Relaxed point defects in Ir3B2 (Fdd2)

Each is one defect in a periodic cell, named by the atoms that it adds and removes. Nearby atoms may have rearranged, and its site needn't be the most stable one. Unless it was free, the lattice is the bulk crystal's, which may come from another functional.

Si in place of one Ir atom (B32Ir47Si), relaxed in r2SCAN:
80
Lattice="-10.112 0 0 5.056 6.0423 -7.7756 -5.056 -6.0423 -7.7756" pbc="T T T"
Ir -5.056 0 -13.598
B -6.717 -0.97 -12.622
Ir -2.598 -0.996 -12.64
Ir -7.514 0.996 -12.64
B -3.395 0.97 -12.622
B -9.256 -2.053 -11.67
Ir -5.128 -2.046 -11.67
Ir 0 0 -11.667
Ir -4.984 2.046 -11.67
B -0.856 2.053 -11.67
Ir -2.54 -3.026 -10.677
Ir -7.653 -1.005 -10.697
B -1.663 -0.965 -10.693
B -8.449 0.965 -10.693
Ir -2.459 1.005 -10.697
Ir -7.572 3.026 -10.677
Ir -5.02 -4.069 -9.7
B -10.995 -3.999 -9.725
Ir -10.182 -2.029 -9.741
B -4.185 -2.05 -9.725
Ir -5.056 0 -9.709
B -5.927 2.05 -9.725
Ir 0.07 2.029 -9.741
B 0.883 3.999 -9.725
Ir -5.092 4.069 -9.7
Ir -12.65 -5.042 -8.756
B -6.723 -0.974 -8.752
Ir -2.59 -0.996 -8.762
Ir -7.522 0.996 -8.762
B -3.389 0.974 -8.752
Ir 2.538 5.042 -8.756
B -8.447 -5.096 -8.728
Ir -7.604 -3.045 -8.741
Ir -2.508 3.045 -8.741
B -1.665 5.096 -8.728
Ir -10.075 -4.034 -7.802
B -5.957 -3.937 -7.752
B -9.261 -2.06 -7.783
Ir -5.11 -2.024 -7.801
Ir 0 0 -7.776
Ir -5.002 2.024 -7.801
B -0.851 2.06 -7.783
B -4.155 3.937 -7.752
Ir -0.038 4.034 -7.802
B -13.508 -5.072 -6.778
Ir -7.486 -5.057 -6.795
Ir -12.647 -3.035 -6.792
Ir -7.649 -1.001 -6.827
B -1.662 -0.969 -6.811
B -8.45 0.969 -6.811
Ir -2.463 1.001 -6.827
Ir 2.535 3.035 -6.792
Ir -2.626 5.057 -6.795
B 3.396 5.072 -6.778
Ir -4.982 -4.041 -5.888
Ir -10.176 -2.024 -5.855
Ir 0.064 2.024 -5.855
Ir -5.13 4.041 -5.888
B -10.973 -3.991 -5.829
B -4.195 -2.051 -5.839
Ir -5.056 0 -5.836
B -5.917 2.051 -5.839
B 0.861 3.991 -5.829
Ir -7.573 -3.038 -4.851
B -6.719 -0.981 -4.87
Ir -2.599 -0.993 -4.886
Ir -7.513 0.993 -4.886
B -3.394 0.981 -4.87
Ir -2.539 3.038 -4.851
B -9.232 -2.039 -3.904
Ir -5.109 -2.02 -3.908
Ir 0 0 -3.892
Ir -5.003 2.02 -3.908
B -0.88 2.039 -3.904
B -1.667 -0.977 -2.959
B -8.445 0.977 -2.959
Ir -7.641 -0.988 -2.924
Ir -2.471 0.988 -2.924
Ir -5.056 0 -1.947
Si 0 0 -0.322

Si in place of one B atom (B31Ir48Si), relaxed in r2SCAN:
80
Lattice="-10.112 0 0 5.056 6.0423 -7.7756 -5.056 -6.0423 -7.7756" pbc="T T T"
Ir -5.058 -0.001 -13.6
B -6.725 -0.95 -12.651
Ir -2.591 -0.994 -12.658
Ir -7.542 1.018 -12.698
B -3.405 0.971 -12.644
B -9.247 -2.053 -11.653
Ir -5.121 -2.014 -11.685
Ir -5.008 2.024 -11.673
Ir -10.114 -0.022 -11.622
B -0.894 2.021 -11.605
Ir -12.627 -3.021 -10.692
Ir -7.651 -0.975 -10.731
B -1.671 -0.972 -10.699
B -8.439 1.001 -10.728
Ir -2.491 0.997 -10.718
Ir 2.505 3.061 -10.714
B -4.182 -2.046 -9.753
B -10.959 -4 -9.713
Ir -4.983 -4.022 -9.749
Ir -10.18 -2.033 -9.721
Ir -5.07 0.012 -9.723
Ir 0.069 1.996 -9.691
B -5.937 2.062 -9.73
Ir -5.112 4.011 -9.728
B 0.885 3.966 -9.664
B -8.434 -5.075 -8.776
Ir -12.575 -5.045 -8.771
Ir -7.588 -3.009 -8.762
B -6.74 -0.957 -8.775
Ir -2.601 -0.989 -8.787
Ir -7.527 1.017 -8.783
B -3.413 0.981 -8.762
Ir -2.529 3.024 -8.755
Ir 2.477 5.047 -8.767
B -1.666 5.069 -8.758
Ir -5.154 -2.051 -7.861
Ir -10.004 -4.029 -7.788
B -5.939 -4.019 -7.816
B -9.23 -2.043 -7.787
Ir -10.103 -0.007 -7.763
Ir -5.008 2.029 -7.787
B -0.876 2.055 -7.759
B -4.187 3.982 -7.776
Ir -0.072 4.018 -7.771
Ir -5.057 6.033 -7.774
Ir -12.496 -3.046 -6.92
B -13.518 -5.069 -6.829
Ir -7.541 -5.047 -6.831
Ir -7.634 -0.979 -6.834
B -1.637 -0.953 -6.844
B -8.445 0.981 -6.816
Ir -2.48 1.008 -6.838
Ir 2.519 3.028 -6.808
Ir -2.59 5.043 -6.831
B 3.389 5.073 -6.81
Ir -5.102 -4.156 -5.814
B -10.944 -3.991 -5.833
Si -4.127 -2.106 -5.78
Ir -10.123 -2.026 -5.843
Ir -5.067 0.063 -5.797
Ir 0.065 2.023 -5.84
B -5.937 2.095 -5.82
Ir -5.114 4.029 -5.841
B 0.868 3.99 -5.83
Ir -7.608 -3.013 -4.868
B -6.722 -0.978 -4.877
Ir -2.422 -0.914 -4.868
Ir -7.512 1.002 -4.884
B -3.367 0.993 -4.873
Ir -2.525 3.034 -4.857
B -9.245 -2.057 -3.88
Ir -10.062 0.009 -3.877
Ir -4.987 2.028 -3.894
B -0.858 2.059 -3.894
Ir -5.21 -2.056 -3.772
Ir -7.646 -0.996 -2.938
B -1.614 -0.945 -2.89
B -8.421 0.985 -2.925
Ir -2.457 1.01 -2.935
Ir -5.057 -0.004 -1.925
